Relaxed crystal structures

Mn3Os2Si3 (P63/mcm), relaxed in r2SCAN:
{"group": "P6_3/mcm", "cell": {"a": 6.942, "c": 5.297}, "sites": [["Mn", "6g", 0.2384, 0, 0.25], ["Os", "4d", "1/3", "2/3", 0], ["Si", "6g", 0.5974, 0, 0.25]]}

Tc3Fe2Si3 (P63/mcm), relaxed in r2SCAN:
{"group": "P6_3/mcm", "cell": {"a": 6.942, "c": 4.727}, "sites": [["Tc", "6g", 0.241, 0, 0.25], ["Fe", "4d", "1/3", "2/3", 0], ["Si", "6g", 0.5977, 0, 0.25]]}

Re3Fe2Si3 (P63/mcm), relaxed in r2SCAN:
{"group": "P6_3/mcm", "cell": {"a": 6.954, "c": 4.731}, "sites": [["Re", "6g", 0.2382, 0, 0.25], ["Fe", "4d", "1/3", "2/3", 0], ["Si", "6g", 0.5952, 0, 0.25]]}

W3Fe2Si3 (P63/mcm), relaxed in r2SCAN:
{"group": "P6_3/mcm", "cell": {"a": 7.084, "c": 4.768}, "sites": [["W", "6g", 0.2373, 0, 0.25], ["Fe", "4d", "1/3", "2/3", 0], ["Si", "6g", 0.5909, 0, 0.25]]}

Mn3Ru2Si3 (P63/mcm), relaxed in r2SCAN:
{"group": "P6_3/mcm", "cell": {"a": 6.923, "c": 5.249}, "sites": [["Mn", "6g", 0.2371, 0, 0.25], ["Ru", "4d", "1/3", "2/3", 0], ["Si", "6g", 0.5953, 0, 0.25]]}

Ti3Fe2Si3 (P63/mcm), relaxed in r2SCAN:
{"group": "P6_3/mcm", "cell": {"a": 7.166, "c": 4.836}, "sites": [["Ti", "6g", 0.2385, 0, 0.25], ["Fe", "4d", "1/3", "2/3", 0], ["Si", "6g", 0.5955, 0, 0.25]]}
